Relaxed structures from a DFT study of the aqueous cleavage of the Si-C bond of Si(CH2SiH3)F2-CH2SiH3 (a cluster model of SiC or SiCO) by HF2⁻; 3 further explicit waters

They can include metastable forms and fragments. Learned potentials proposed many of the starting structures.

The reactants' complex (2 C, 4 F, 17 H, 3 O and 3 Si atoms, charge -1, singlet), relaxed in B3LYP-D4 in a continuum of water:
29
pbc="F F F"
F -0.65 0.922 2.246
Si -1.451 0.087 1.098
F -2.976 0.106 1.65
C -0.828 -1.638 1.091
Si -1.519 -2.822 -0.195
C -1.369 1.018 -0.479
Si -1.575 2.885 -0.444
F 3.036 -0.911 1.555
F 2.388 -2.179 -0.23
O 2.135 1.59 1.382
O 2.079 1.877 -1.409
O 1.44 -0.734 -2.248
H -0.991 -2.073 2.093
H 0.263 -1.592 0.929
H -1.237 -2.318 -1.563
H -0.891 -4.158 -0.042
H -2.989 -2.968 -0.044
H -0.389 0.8 -0.936
H -2.133 0.593 -1.155
H -0.506 3.515 0.37
H -2.89 3.257 0.141
H -1.504 3.429 -1.823
H 2.712 -1.548 0.667
H 1.253 1.585 1.787
H 2.461 0.662 1.481
H 2.064 1.804 -0.429
H 1.83 0.98 -1.722
H 0.481 -0.874 -2.273
H 1.758 -1.293 -1.498

The products' complex (2 C, 4 F, 17 H, 3 O and 3 Si atoms, charge -1, singlet), relaxed in B3LYP-D4 in a continuum of water:
29
pbc="F F F"
F 3.21 -0.403 -1.74
Si 1.607 -0.222 -1.41
F 1.982 -0.628 0.239
C 0.91 1.436 -0.927
Si 2.197 2.777 -0.711
C -2.292 -0.538 0.22
Si -2.787 0.419 -1.306
F 1.318 -0.001 -3.073
F 0.69 -1.597 -1.463
O 0.135 -3.493 0.625
O -0.668 -2.152 2.95
O 0.846 0.114 2.581
H 0.2 1.79 -1.69
H 0.373 1.358 0.032
H 1.558 4.061 -0.318
H 3.181 2.416 0.343
H 2.945 3.01 -1.975
H -2.969 -0.308 1.058
H -2.333 -1.622 0.03
H -2.694 1.885 -1.073
H -1.916 0.085 -2.463
H -4.191 0.112 -1.693
H 1.261 -0.094 1.716
H 0.34 -2.792 -0.017
H -1.268 -0.281 0.525
H -1.601 -1.913 2.84
H -0.158 -3.017 1.435
H 0.303 0.898 2.41
H -0.177 -1.299 2.857

An intermediate (2 C, 4 F, 17 H, 3 O and 3 Si atoms, charge -1, singlet), relaxed in B3LYP-D4 in a continuum of water:
29
pbc="F F F"
F 0.891 2.895 1.139
Si 0.082 1.503 0.511
F 1.255 1.405 -0.663
C -1.48 2.445 0.09
Si -1.497 3.178 -1.629
C 0.325 0.498 2.073
Si 1.821 -0.621 2.072
F 3.182 -1.211 -1.996
F -0.618 0.014 -0.319
O -1.676 -2.263 0.666
O 0.771 -1.484 -2.056
O -0.074 -3.817 -0.925
H -2.355 1.779 0.17
H -1.617 3.275 0.803
H -0.373 4.132 -1.822
H -2.76 3.923 -1.887
H -1.381 2.125 -2.672
H 0.422 1.175 2.938
H -0.556 -0.142 2.245
H 1.943 -1.351 3.364
H 1.748 -1.639 0.993
H 3.077 0.154 1.881
H -1.322 -1.39 0.383
H -1.472 -2.319 1.612
H -0.695 -3.356 -0.306
H 2.175 -1.322 -2
H 0.318 -0.851 -1.451
H 0.506 -2.378 -1.717
H -0.64 -4.356 -1.498
